Relaxed surfaces of Ba9Hf6Sc2O23F2 (I4/mmm)

Miller indices refer to the conventional cell with roughly a = 4.2 Å, c = 72.9 Å. A slab's termination, or an adsorbate's site, needn't be the most stable one. Unless it was free, the lattice is the bulk crystal's, which may come from another functional.

A (101) slab (27 Ba, 6 F, 18 Hf, 69 O and 6 Sc atoms), relaxed in r2SCAN with the first 45 atoms held:
126
Lattice="4.1765 0 0 -2.0882 36.5297 0 0 0 28.1131" pbc="T T F"
Sc 0 14.22 11.855
O 2.088 14.548 11.874
F 2.088 17.966 12.07
Ba 0 19.591 12.163
O 2.088 21.385 12.265
Ba 0 23.585 12.391
O 2.088 25.738 12.515
Ba 0 27.822 12.634
O 2.088 29.915 12.754
Ba 0 32 12.873
O 2.088 34.086 12.993
Ba 0 36.172 13.112
O 0 1.727 13.231
Ba 2.088 3.813 13.351
O 0 5.898 13.47
Ba 2.088 7.991 13.59
O 0 10.075 13.709
Ba 2.088 12.228 13.833
O 0 14.428 13.959
Ba 2.088 16.222 14.061
F 0 17.847 14.154
O 0 21.266 14.35
Sc 2.088 21.593 14.369
O 2.088 23.55 14.481
O 0 25.619 14.599
Hf 2.088 25.633 14.6
O 2.088 27.711 14.719
O 0 29.796 14.839
Hf 2.088 29.797 14.839
O 2.088 31.882 14.958
O 0 33.967 15.077
Hf 2.088 33.967 15.077
O 2.088 36.052 15.197
Hf 0 1.608 15.316
O 2.088 1.608 15.316
O 0 3.693 15.436
Hf 0 5.777 15.555
O 2.088 5.779 15.555
O 0 7.863 15.674
Hf 0 9.942 15.793
O 2.088 9.956 15.794
O 0 12.025 15.913
Sc 0 13.981 16.025
O 2.088 14.309 16.044
F 2.088 17.728 16.239
F 2.088 18.356 7.736
Ba 0 19.939 7.957
O 2.088 21.744 8.145
Ba 0 23.851 8.387
O 2.088 25.957 8.36
Ba 0 28.054 8.586
O 2.088 30.144 8.588
Ba 0 32.237 8.825
O 2.088 34.317 8.826
O 0 1.955 9.065
Ba 0 36.413 9.064
Ba 2.088 4.061 9.302
O 0 6.125 9.303
Ba 2.088 8.249 9.536
O 0 10.295 9.55
Ba 2.088 12.477 9.833
O 0 14.599 9.843
Ba 2.088 16.451 9.781
F 0 18.136 9.863
O 0 21.472 10.143
Sc 2.088 21.819 10.188
O 2.088 23.784 10.326
O 0 25.857 10.41
Hf 2.088 25.873 10.391
O 2.088 27.949 10.523
O 0 30.032 10.642
Hf 2.088 30.039 10.617
O 2.088 32.12 10.759
O 0 34.203 10.881
Hf 2.088 34.21 10.855
O 2.088 36.291 11
O 2.088 1.845 11.12
Hf 0 1.852 11.094
O 0 3.932 11.238
Hf 0 6.022 11.331
O 2.088 6.016 11.359
O 0 8.1 11.481
Hf 0 10.182 11.575
O 2.088 10.191 11.605
O 0 12.257 11.733
Ba 0 19.312 16.482
O 2.088 21.169 16.466
Ba 0 23.369 16.632
O 2.088 25.582 16.687
Ba 0 27.617 16.884
O 2.088 29.7 16.942
Ba 0 31.771 17.139
O 2.088 33.854 17.183
O 0 1.484 17.422
Ba 0 35.927 17.378
Ba 2.088 3.552 17.613
O 0 5.64 17.658
Ba 2.088 7.707 17.836
O 0 9.768 17.877
Ba 2.088 11.939 18.066
O 0 14.128 18.151
Ba 2.088 15.959 18.307
F 0 17.438 18.417
Sc 2.088 21.47 18.445
O 0 21.072 18.544
O 2.088 23.404 18.467
Hf 2.088 25.467 18.639
O 0 25.433 18.717
O 2.088 27.522 18.829
Hf 2.088 29.595 18.904
O 0 29.592 18.953
O 2.088 31.667 19.077
Hf 2.088 33.743 19.145
O 0 33.743 19.192
O 2.088 35.82 19.315
Hf 0 1.365 19.383
O 2.088 1.368 19.43
O 0 3.443 19.553
Hf 0 5.514 19.618
O 2.088 5.521 19.668
O 0 7.591 19.782
Hf 0 9.647 19.83
O 2.088 9.682 19.904
O 0 11.726 19.913
Sc 0 13.648 20.089
O 2.088 14.085 20.241

A (001) slab (9 Ba, 2 F, 6 Hf, 23 O and 2 Sc atoms), relaxed in r2SCAN:
42
Lattice="4.1765 0 0 0 4.1765 0 0 0 52.2699" pbc="T T F"
F 0 2.088 8.269
Ba 2.088 2.088 9.533
O 2.088 0 11.206
O 0 2.088 11.456
Sc 0 0 11.651
Ba 2.088 2.088 13.541
O 0 0 13.614
Hf 0 0 15.7
O 2.088 0 15.677
O 0 2.088 15.699
O 0 0 17.782
Ba 2.088 2.088 17.775
Hf 0 0 19.871
O 2.088 0 19.869
O 0 2.088 19.871
O 0 0 21.958
Ba 2.088 2.088 21.958
Hf 0 0 24.047
O 2.088 0 24.047
O 0 2.088 24.047
O 0 0 26.135
Ba 2.088 2.088 26.135
Hf 0 0 28.223
O 2.088 0 28.223
O 0 2.088 28.223
O 0 0 30.312
Ba 2.088 2.088 30.312
Hf 0 0 32.399
O 2.088 0 32.401
O 0 2.088 32.399
O 0 0 34.488
Ba 2.088 2.088 34.495
Hf 0 0 36.57
O 2.088 0 36.593
O 0 2.088 36.571
O 0 0 38.656
Ba 2.088 2.088 38.729
Sc 0 0 40.619
O 0 2.088 40.814
O 2.088 0 41.064
Ba 2.088 2.088 42.737
F 0 2.088 44.001

A (103) slab (27 Ba, 6 F, 18 Hf, 69 O and 6 Sc atoms), relaxed in r2SCAN with the first 62 atoms held:
126
Lattice="4.1765 0 0 -2.0882 37.0041 0 0 0 30.367" pbc="T T F"
O 0 12.829 12.177
O 0 1.996 12.434
Ba 0 26.287 12.369
Ba 2.088 14.6 12.481
O 2.088 28.353 12.724
Hf 0 4.053 12.788
O 2.088 4.055 12.788
F 0 16.204 12.756
O 0 6.113 13.142
Ba 0 30.411 13.078
O 0 19.579 13.336
Sc 2.088 19.902 13.392
O 2.088 32.471 13.432
Hf 0 8.164 13.494
O 2.088 8.178 13.496
O 2.088 21.834 13.723
O 0 10.221 13.847
Ba 0 34.529 13.785
O 0 23.877 14.074
Hf 2.088 23.89 14.077
O 2.088 36.588 14.139
Sc 0 12.152 14.179
O 2.088 12.476 14.235
O 2.088 25.942 14.429
Ba 2.088 1.643 14.493
O 0 3.702 14.846
F 2.088 15.851 14.814
O 0 28 14.783
Hf 2.088 28.001 14.783
Ba 0 17.455 15.09
O 2.088 30.059 15.136
Ba 2.088 5.768 15.201
O 2.088 19.225 15.394
O 0 32.117 15.49
Hf 2.088 32.117 15.49
O 0 7.825 15.555
Ba 0 21.398 15.767
O 2.088 34.176 15.843
Ba 2.088 9.95 15.92
O 2.088 23.523 16.132
O 0 36.235 16.197
Hf 2.088 36.234 16.197
O 0 12.122 16.293
Ba 0 25.58 16.486
O 0 1.289 16.551
Ba 2.088 13.893 16.597
O 2.088 27.646 16.841
Hf 0 3.346 16.904
O 2.088 3.348 16.904
F 0 15.497 16.872
Ba 0 29.704 17.194
O 0 5.406 17.258
O 0 18.872 17.452
Sc 2.088 19.195 17.508
O 2.088 31.764 17.548
Hf 0 7.457 17.61
O 2.088 7.471 17.613
O 2.088 21.127 17.84
Ba 0 33.822 17.902
O 0 9.514 17.963
O 0 23.169 18.19
Hf 2.088 23.183 18.193
O 2.088 25.32 8.039
Ba 0 26.787 8.256
O 2.088 29.197 8.653
Ba 0 30.93 9.044
O 0 20.191 9.22
O 2.088 33.299 9.343
Sc 2.088 20.622 9.446
O 2.088 22.496 9.848
Hf 2.088 24.58 9.836
Ba 0 35.1 9.753
O 0 0.373 10.041
O 0 24.674 10.086
O 2.088 26.652 10.43
Ba 2.088 2.269 10.5
F 2.088 16.569 10.643
Hf 2.088 28.657 10.601
O 0 28.783 10.687
O 0 4.483 10.792
Ba 0 18.131 10.885
O 2.088 30.789 11.036
Ba 2.088 6.392 11.199
O 2.088 19.855 11.303
Hf 2.088 32.8 11.3
O 0 32.88 11.378
O 0 8.584 11.504
Ba 0 22.3 11.594
O 2.088 34.9 11.736
Ba 2.088 10.592 11.909
Hf 2.088 36.926 12.004
O 2.088 24.238 12.107
O 0 36.978 12.083
Sc 0 11.441 18.289
O 2.088 35.864 18.284
O 2.088 11.866 18.431
O 2.088 25.138 18.606
Ba 2.088 0.878 18.674
O 0 27.234 18.817
Hf 2.088 27.338 18.771
O 0 2.976 18.988
F 2.088 15.201 18.992
O 2.088 29.32 19.193
Ba 0 16.577 19.29
Ba 2.088 4.97 19.37
O 2.088 18.759 19.549
O 0 31.387 19.528
Hf 2.088 31.428 19.473
O 0 7.062 19.673
Ba 0 20.31 19.668
O 2.088 33.45 19.902
Ba 2.088 9.118 20.105
Hf 2.088 35.5 20.205
O 0 35.515 20.27
O 0 11.39 20.456
O 0 0.563 20.615
Ba 2.088 13.09 20.819
Hf 0 2.591 20.909
O 2.088 2.629 20.974
F 0 14.748 21.075
O 0 4.669 21.317
Hf 0 6.675 21.59
O 2.088 6.748 21.675
O 0 8.765 21.913
Sc 0 10.637 22.314
O 2.088 11.086 22.533

A (102) slab (45 Ba, 10 F, 30 Hf, 115 O and 10 Sc atoms), relaxed in r2SCAN with the first 104 atoms held:
210
Lattice="4.1765 0 0 0 73.4166 0 0 0 29.2927" pbc="T T F"
O 0 5.513 12.122
O 0 42.222 12.122
Hf 2.088 42.22 12.122
O 2.088 25.376 12.295
Hf 0 62.098 12.296
O 2.088 62.084 12.295
Ba 2.088 7.596 12.361
O 2.088 44.296 12.36
Ba 0 27.449 12.532
O 0 64.166 12.533
O 0 9.67 12.598
O 0 46.378 12.598
Hf 2.088 46.364 12.596
Ba 2.088 11.812 12.843
O 2.088 29.532 12.771
O 2.088 48.437 12.834
Hf 0 66.242 12.771
O 2.088 66.24 12.771
Ba 0 31.607 13.008
O 0 68.316 13.008
O 0 14.002 13.094
Sc 2.088 50.384 13.057
O 0 50.71 13.094
O 2.088 33.683 13.246
Hf 0 70.391 13.246
O 2.088 70.391 13.246
Ba 2.088 15.787 13.298
F 0 17.404 13.484
Ba 0 35.758 13.484
F 0 54.112 13.484
O 0 72.466 13.484
Hf 0 1.125 13.721
O 2.088 1.125 13.721
O 2.088 37.833 13.721
Ba 2.088 55.729 13.669
O 0 20.806 13.873
Sc 2.088 21.132 13.911
O 0 57.514 13.873
O 0 3.2 13.959
Ba 0 39.909 13.959
O 2.088 23.079 14.134
Ba 2.088 59.704 14.124
Hf 0 5.274 14.196
O 2.088 5.276 14.197
O 2.088 41.984 14.197
O 0 7.35 14.434
O 0 25.138 14.369
Hf 2.088 25.152 14.371
Ba 0 44.067 14.435
O 0 61.846 14.369
O 2.088 27.22 14.608
Ba 2.088 63.92 14.607
Hf 0 9.418 14.671
O 2.088 9.432 14.673
O 2.088 46.14 14.673
O 0 29.294 14.845
Hf 2.088 29.296 14.846
O 0 66.003 14.845
O 0 11.491 14.908
Ba 0 48.283 14.918
Sc 0 13.438 15.131
O 2.088 31.37 15.083
Ba 2.088 68.077 15.083
O 2.088 13.764 15.169
O 2.088 50.473 15.169
O 0 33.445 15.321
Hf 2.088 33.445 15.321
O 0 70.153 15.321
Ba 0 52.257 15.373
F 2.088 17.166 15.558
O 2.088 35.52 15.558
F 2.088 53.875 15.558
Ba 2.088 72.229 15.558
Ba 0 18.783 15.744
O 0 0.887 15.796
O 0 37.596 15.796
Hf 2.088 37.595 15.796
O 2.088 20.568 15.948
O 2.088 57.276 15.948
Ba 2.088 2.963 16.034
O 2.088 39.671 16.034
Sc 0 57.603 15.985
Ba 0 22.758 16.199
O 0 59.55 16.208
O 0 5.038 16.271
O 0 41.746 16.271
Hf 2.088 41.745 16.271
O 2.088 24.9 16.444
Hf 0 61.623 16.446
O 2.088 61.609 16.444
Ba 2.088 7.121 16.51
O 2.088 43.821 16.509
O 0 9.194 16.747
Ba 0 26.974 16.681
O 0 45.903 16.747
Hf 2.088 45.889 16.746
O 0 63.691 16.682
O 2.088 29.057 16.92
Hf 0 65.767 16.92
O 2.088 65.765 16.92
Ba 2.088 11.337 16.993
O 2.088 47.962 16.983
Ba 0 31.131 17.158
O 0 67.841 17.158
Ba 0 24.036 8.046
O 2.088 25.734 8.172
Ba 0 28.129 8.485
O 2.088 29.877 8.619
Ba 0 32.253 8.978
O 2.088 34.036 9.093
F 0 54.707 9.204
Ba 0 36.39 9.456
Ba 2.088 56.353 9.492
O 0 21.393 9.562
O 2.088 38.193 9.572
O 0 58.066 9.778
Sc 2.088 21.591 9.894
Ba 0 40.547 9.931
O 2.088 23.527 9.953
O 2.088 42.293 10.068
O 0 25.59 10.229
Hf 2.088 25.686 10.201
Ba 2.088 60.19 10.173
O 0 62.359 10.264
Ba 0 44.702 10.426
O 2.088 27.683 10.454
O 2.088 46.469 10.545
Ba 2.088 64.336 10.606
O 0 29.731 10.666
Hf 2.088 29.822 10.663
O 0 66.525 10.747
O 2.088 31.831 10.913
Ba 0 48.894 10.946
O 2.088 50.777 11.038
O 0 33.881 11.14
Hf 2.088 33.966 11.137
Ba 0 52.811 11.115
Ba 2.088 68.48 11.079
O 0 70.671 11.23
F 2.088 17.787 11.258
F 2.088 54.363 11.274
O 2.088 35.981 11.386
Ba 0 19.184 11.588
O 0 38.034 11.617
Hf 2.088 38.107 11.612
Ba 2.088 72.643 11.556
O 0 1.389 11.704
O 2.088 57.718 11.744
O 2.088 21.047 11.772
O 2.088 40.124 11.897
Sc 0 58.059 11.857
Ba 2.088 3.391 12.025
O 0 60.028 12.031
Ba 0 23.336 12.109
Sc 2.088 49.913 17.223
O 0 13.527 17.252
O 0 50.168 17.295
Hf 0 69.918 17.271
O 2.088 69.942 17.279
O 2.088 33.17 17.385
Ba 2.088 15.315 17.541
O 0 72.008 17.549
F 0 16.846 17.621
O 0 56.423 17.588
Hf 0 0.648 17.741
Ba 0 35.277 17.746
F 0 53.292 17.707
O 2.088 0.678 17.775
O 2.088 37.325 17.883
Ba 2.088 55.2 17.923
O 0 2.746 18.011
O 0 20.381 17.981
Sc 2.088 20.751 17.958
O 2.088 22.669 18.066
Hf 0 4.789 18.214
Ba 0 39.421 18.211
O 2.088 4.828 18.259
Hf 2.088 24.725 18.395
O 2.088 41.457 18.352
O 0 6.892 18.469
O 0 24.674 18.452
O 2.088 26.755 18.631
Hf 0 8.918 18.68
Ba 0 43.569 18.665
O 2.088 8.977 18.758
O 2.088 45.561 18.809
O 0 11.019 18.858
O 0 28.8 18.895
Hf 2.088 28.845 18.871
Ba 0 47.83 19.123
Sc 0 12.905 19.163
O 2.088 30.875 19.15
O 2.088 13.363 19.341
Hf 2.088 32.965 19.342
O 0 32.937 19.369
O 2.088 49.856 19.377
O 2.088 35.006 19.629
Ba 0 51.794 19.716
Hf 2.088 37.12 19.84
O 0 37.07 19.882
F 2.088 53.193 20.034
O 2.088 39.143 20.121
O 0 41.203 20.347
Hf 2.088 41.258 20.31
O 2.088 43.27 20.59
O 0 45.329 20.825
Hf 2.088 45.369 20.756
O 2.088 47.383 20.992
Sc 2.088 49.307 21.287
O 0 49.686 21.478

A (100) slab (45 Ba, 10 F, 30 Hf, 115 O and 10 Sc atoms), relaxed in r2SCAN with the first 84 atoms held:
210
Lattice="4.1765 0 0 0 72.9399 0 0 0 26.2411" pbc="T T F"
O 0 0 12.076
Hf 0 2.089 12.076
O 2.088 2.089 12.076
O 0 4.177 12.076
Hf 0 6.265 12.076
O 2.088 6.267 12.076
O 0 8.354 12.076
Hf 0 10.436 12.076
O 2.088 10.45 12.076
O 0 12.523 12.076
Sc 0 14.482 12.076
O 2.088 14.811 12.076
F 2.088 18.235 12.076
Ba 0 19.863 12.076
O 2.088 21.659 12.076
Ba 0 23.863 12.076
O 2.088 26.02 12.076
Ba 0 28.107 12.076
O 2.088 30.203 12.076
Ba 0 32.292 12.076
O 2.088 34.381 12.076
Ba 0 36.47 12.076
O 2.088 38.559 12.076
Ba 0 40.648 12.076
O 2.088 42.737 12.076
Ba 0 44.833 12.076
O 2.088 46.92 12.076
Ba 0 49.077 12.076
O 2.088 51.281 12.076
Ba 0 53.077 12.076
F 2.088 54.705 12.076
O 2.088 58.129 12.076
Sc 0 58.457 12.076
O 0 60.417 12.076
Hf 0 62.504 12.076
O 2.088 62.49 12.076
O 0 64.585 12.076
Hf 0 66.675 12.076
O 2.088 66.673 12.076
O 0 68.762 12.076
Hf 0 70.851 12.076
O 2.088 70.851 12.076
Ba 2.088 0 14.165
O 0 2.089 14.165
Ba 2.088 4.178 14.165
O 0 6.267 14.165
Ba 2.088 8.363 14.165
O 0 10.45 14.165
Ba 2.088 12.607 14.165
O 0 14.811 14.165
Ba 2.088 16.607 14.165
F 0 18.235 14.165
O 0 21.659 14.165
Sc 2.088 21.987 14.165
O 2.088 23.947 14.165
O 0 26.02 14.165
Hf 2.088 26.034 14.165
O 2.088 28.116 14.165
O 0 30.203 14.165
Hf 2.088 30.205 14.165
O 2.088 32.293 14.165
O 0 34.381 14.165
Hf 2.088 34.381 14.165
O 2.088 36.47 14.165
O 0 38.559 14.165
Hf 2.088 38.559 14.165
O 2.088 40.647 14.165
O 0 42.737 14.165
Hf 2.088 42.735 14.165
O 2.088 44.824 14.165
O 0 46.92 14.165
Hf 2.088 46.906 14.165
O 2.088 48.993 14.165
Sc 2.088 50.952 14.165
O 0 51.281 14.165
F 0 54.705 14.165
Ba 2.088 56.333 14.165
O 0 58.129 14.165
Ba 2.088 60.333 14.165
O 0 62.49 14.165
Ba 2.088 64.577 14.165
O 0 66.673 14.165
Ba 2.088 68.761 14.165
O 0 70.851 14.165
F 2.088 18.385 7.721
F 2.088 54.554 7.721
Ba 0 19.958 7.86
O 2.088 21.797 7.942
O 2.088 26.012 7.916
O 2.088 30.202 7.904
O 2.088 34.382 7.904
O 2.088 38.558 7.904
O 2.088 42.738 7.904
O 2.088 46.928 7.916
O 2.088 51.143 7.942
Ba 0 52.982 7.86
Ba 0 28.094 8.021
Ba 0 32.286 8.021
Ba 0 36.47 8.021
Ba 0 40.654 8.021
Ba 0 44.846 8.021
Ba 0 23.883 8.061
Ba 0 49.057 8.061
Ba 2.088 16.573 9.883
F 0 18.286 9.863
Hf 2.088 26.031 9.948
Hf 2.088 30.202 9.935
Hf 2.088 34.381 9.936
Hf 2.088 38.559 9.936
Hf 2.088 42.737 9.935
Hf 2.088 46.909 9.948
F 0 54.654 9.863
Ba 2.088 56.367 9.883
O 0 2.086 10.041
O 0 6.26 10.04
O 0 10.441 10.042
O 0 21.631 9.953
Sc 2.088 21.975 9.976
O 2.088 23.945 10.005
O 0 26.02 9.969
O 2.088 28.114 9.962
O 0 30.202 9.961
O 2.088 32.291 9.959
O 0 34.381 9.962
O 2.088 36.47 9.96
O 0 38.559 9.962
O 2.088 40.648 9.959
O 0 42.738 9.961
O 2.088 44.826 9.962
O 0 46.92 9.969
O 2.088 48.995 10.005
Sc 2.088 50.965 9.976
O 0 51.309 9.953
O 0 62.499 10.042
O 0 66.68 10.04
O 0 70.853 10.041
Ba 2.088 0 10.143
Ba 2.088 4.183 10.143
Ba 2.088 8.37 10.139
O 0 14.761 10.051
O 0 58.179 10.051
Ba 2.088 64.569 10.139
Ba 2.088 68.757 10.143
Ba 2.088 12.588 10.177
Ba 2.088 60.352 10.177
O 0 12.476 16.044
O 0 60.463 16.044
O 0 0 16.149
Hf 0 2.085 16.124
O 0 4.173 16.146
Hf 0 6.252 16.123
O 0 8.338 16.127
Hf 0 10.404 16.116
Sc 0 14.403 16.129
Sc 0 58.537 16.129
Hf 0 62.536 16.116
O 0 64.602 16.127
Hf 0 66.688 16.123
O 0 68.767 16.146
Hf 0 70.855 16.124
O 2.088 2.088 16.158
O 2.088 6.261 16.165
O 2.088 10.428 16.191
O 2.088 14.791 16.222
O 2.088 58.149 16.222
O 2.088 62.512 16.191
O 2.088 66.679 16.165
O 2.088 70.852 16.158
F 2.088 18.402 16.292
Ba 0 19.846 16.326
O 2.088 21.727 16.274
Ba 0 23.894 16.32
O 2.088 26.088 16.253
Ba 0 28.142 16.334
O 2.088 30.222 16.271
Ba 0 32.306 16.349
O 2.088 34.386 16.274
O 2.088 38.554 16.274
Ba 0 40.634 16.349
O 2.088 42.718 16.271
Ba 0 44.798 16.334
O 2.088 46.852 16.253
Ba 0 49.046 16.32
O 2.088 51.213 16.274
Ba 0 53.094 16.326
F 2.088 54.538 16.292
Ba 0 36.47 16.351
Sc 2.088 22.081 18.237
O 2.088 24.015 18.178
Hf 2.088 26.09 18.209
Hf 2.088 30.232 18.236
Hf 2.088 34.39 18.239
Hf 2.088 38.55 18.239
Hf 2.088 42.708 18.236
Hf 2.088 46.85 18.209
O 2.088 48.925 18.178
Sc 2.088 50.859 18.237
O 0 26.058 18.279
O 2.088 28.152 18.281
O 0 30.227 18.285
O 2.088 32.308 18.29
O 0 34.389 18.286
O 2.088 36.47 18.29
O 0 38.551 18.286
O 2.088 40.631 18.29
O 0 42.713 18.285
O 2.088 44.788 18.281
O 0 46.882 18.279
O 0 21.64 18.365
O 0 51.3 18.365

A (101) slab (27 Ba, 6 F, 18 Hf, 69 O and 6 Sc atoms), relaxed in r2SCAN with the first 46 atoms held:
126
Lattice="4.1765 0 0 -2.0882 36.5297 0 0 0 28.1856" pbc="T T F"
O 2.088 21.385 11.82
Ba 0 23.585 11.946
O 2.088 25.738 12.07
Ba 0 27.822 12.189
O 2.088 29.915 12.309
Ba 0 32 12.428
O 2.088 34.086 12.548
Ba 0 36.172 12.667
O 0 1.727 12.786
Ba 2.088 3.813 12.906
O 0 5.898 13.025
Ba 2.088 7.991 13.145
O 0 10.075 13.264
Ba 2.088 12.228 13.388
O 0 14.428 13.514
Ba 2.088 16.222 13.616
F 0 17.847 13.709
O 0 21.266 13.905
Sc 2.088 21.593 13.924
O 2.088 23.55 14.036
O 0 25.619 14.154
Hf 2.088 25.633 14.155
O 2.088 27.711 14.274
O 0 29.796 14.394
Hf 2.088 29.797 14.394
O 2.088 31.882 14.513
O 0 33.967 14.632
Hf 2.088 33.967 14.632
O 2.088 36.052 14.752
Hf 0 1.608 14.871
O 2.088 1.608 14.871
O 0 3.693 14.991
Hf 0 5.777 15.11
O 2.088 5.779 15.11
O 0 7.863 15.229
Hf 0 9.942 15.348
O 2.088 9.956 15.349
O 0 12.025 15.468
Sc 0 13.981 15.58
O 2.088 14.309 15.598
F 2.088 17.728 15.794
Ba 0 19.353 15.887
O 2.088 21.146 15.99
Ba 0 23.347 16.116
O 2.088 25.5 16.239
Ba 0 27.583 16.359
O 2.088 26.356 7.986
Ba 0 27.805 8.04
O 2.088 30.319 8.168
Ba 0 32.047 8.357
O 2.088 34.459 8.393
O 0 2.067 8.627
Ba 0 36.274 8.599
Ba 2.088 3.952 8.844
O 0 6.213 8.865
Ba 2.088 8.157 9.089
O 0 10.363 9.116
Ba 2.088 16.255 9.333
Ba 2.088 12.358 9.354
O 0 14.432 9.36
F 0 17.763 9.364
O 0 21.427 9.72
Sc 2.088 21.879 9.858
Hf 2.088 25.813 9.87
O 2.088 23.75 10.096
O 0 25.965 10.077
O 2.088 27.97 10.212
Hf 2.088 29.97 10.154
O 0 30.121 10.246
O 2.088 32.149 10.365
Hf 2.088 34.171 10.392
O 0 34.269 10.464
Hf 0 1.825 10.634
O 2.088 36.315 10.587
O 2.088 1.893 10.693
O 0 3.949 10.817
Hf 0 6.002 10.875
O 2.088 6.046 10.927
O 0 8.107 11.06
Hf 0 10.168 11.128
O 2.088 10.197 11.172
O 0 12.25 11.366
Sc 0 14.208 11.376
O 2.088 14.574 11.405
F 2.088 17.837 11.47
Ba 0 19.497 11.473
O 2.088 29.624 16.525
Ba 0 31.796 16.634
O 2.088 33.828 16.757
Ba 0 35.941 16.897
O 0 1.472 16.991
Ba 2.088 3.554 17.143
O 0 5.636 17.225
Ba 2.088 7.696 17.367
O 0 9.762 17.441
Ba 2.088 11.906 17.598
O 0 14.258 17.729
Ba 2.088 15.967 17.921
F 0 17.758 18.068
O 0 21.076 18.132
Sc 2.088 21.352 18.058
Hf 2.088 25.487 18.187
O 2.088 23.334 18.344
O 2.088 27.417 18.429
O 0 25.205 18.519
Hf 2.088 29.617 18.466
O 0 29.476 18.551
O 2.088 31.614 18.636
Hf 2.088 33.756 18.706
O 0 33.689 18.774
Hf 0 1.368 18.944
O 2.088 35.792 18.881
O 2.088 1.344 19.004
O 0 3.431 19.119
Hf 0 5.508 19.177
O 2.088 5.516 19.238
O 0 7.591 19.346
Hf 0 9.636 19.386
O 0 11.738 19.423
O 2.088 9.695 19.484
Sc 0 13.648 19.637
O 2.088 14.075 19.803
O 2.088 21.1 20.127
Ba 0 22.849 20.056
F 2.088 17.741 20.249
Ba 0 19.133 20.166

A (103) slab (27 Ba, 6 F, 18 Hf, 69 O and 6 Sc atoms), relaxed in r2SCAN with the first 66 atoms held:
126
Lattice="4.1765 0 0 -2.0882 37.0041 0 0 0 30.7321" pbc="T T F"
Ba 2.088 11.364 12.169
Hf 0 0.644 12.446
O 2.088 0.645 12.446
O 2.088 24.937 12.381
O 0 13.536 12.542
Ba 0 26.994 12.735
O 0 2.703 12.8
Ba 2.088 15.307 12.846
F 0 16.911 13.121
O 2.088 29.06 13.09
Hf 0 4.76 13.153
O 2.088 4.762 13.153
Ba 0 31.118 13.443
O 0 6.82 13.507
O 0 20.286 13.701
Sc 2.088 20.61 13.757
O 2.088 33.178 13.797
Hf 0 8.872 13.859
O 2.088 8.885 13.862
O 2.088 22.541 14.089
O 0 10.928 14.212
Ba 0 35.236 14.15
O 0 24.584 14.439
Hf 2.088 24.597 14.442
O 0 0.291 14.504
Sc 0 12.859 14.544
O 2.088 13.183 14.6
O 2.088 26.649 14.794
Ba 2.088 2.35 14.858
O 0 28.707 15.148
Hf 2.088 28.708 15.148
O 0 4.409 15.211
F 2.088 16.558 15.18
Ba 0 18.162 15.455
O 2.088 30.766 15.501
Ba 2.088 6.475 15.566
O 2.088 19.932 15.759
O 0 8.532 15.92
O 0 32.824 15.855
Hf 2.088 32.824 15.855
Ba 0 22.105 16.132
O 2.088 34.883 16.209
Ba 2.088 10.657 16.285
O 2.088 24.23 16.497
O 0 36.942 16.562
Hf 2.088 36.941 16.562
O 0 12.829 16.658
O 0 1.996 16.916
Ba 0 26.287 16.851
Ba 2.088 14.6 16.962
F 0 16.204 17.238
O 2.088 28.353 17.206
Hf 0 4.053 17.269
O 2.088 4.055 17.269
O 0 6.113 17.623
Ba 0 30.411 17.559
O 0 19.579 17.817
Sc 2.088 19.902 17.873
O 2.088 32.471 17.913
Hf 0 8.164 17.975
O 2.088 8.178 17.978
O 2.088 21.834 18.205
O 0 10.221 18.329
Ba 0 34.529 18.267
O 0 23.877 18.556
Hf 2.088 23.89 18.558
Ba 0 23.839 8.1
O 2.088 25.554 8.289
Ba 0 27.871 8.743
O 2.088 29.668 8.969
O 0 21.159 9.331
Ba 0 31.95 9.458
Sc 2.088 21.305 9.747
O 2.088 33.799 9.677
O 2.088 23.243 9.903
Ba 0 36.059 10.17
O 0 25.293 10.326
Hf 2.088 25.361 10.324
O 0 0.889 10.405
O 2.088 27.357 10.666
Ba 2.088 3.141 10.901
F 2.088 17.425 10.906
O 0 29.402 10.997
Hf 2.088 29.461 11.006
O 0 5.032 11.116
Ba 0 18.795 11.368
O 2.088 31.472 11.359
Ba 2.088 7.23 11.611
O 2.088 20.66 11.57
O 0 33.516 11.707
Hf 2.088 33.566 11.706
O 0 9.205 11.81
Ba 0 22.891 12.141
O 2.088 35.58 12.088
O 2.088 36.557 18.604
Sc 0 12.152 18.687
O 2.088 12.417 18.756
O 2.088 25.976 18.841
Ba 2.088 1.611 19.091
Hf 2.088 28.016 19.144
O 0 28.034 19.151
O 0 3.662 19.329
F 2.088 15.514 19.342
O 2.088 18.657 19.407
O 2.088 30.076 19.522
Ba 0 17.411 19.678
Ba 2.088 5.728 19.768
Hf 2.088 32.123 19.848
O 0 32.127 19.864
O 0 7.731 20.015
O 2.088 34.17 20.242
Ba 2.088 9.953 20.468
Hf 2.088 36.215 20.547
O 0 36.219 20.569
O 0 11.983 20.821
O 0 1.254 20.951
Hf 0 3.329 21.271
O 2.088 3.299 21.309
Ba 2.088 13.897 21.265
O 0 5.343 21.665
F 0 15.282 21.661
Hf 0 7.415 21.948
O 2.088 7.39 22.011
O 0 9.423 22.299
Sc 0 11.324 22.7
O 2.088 11.698 22.909
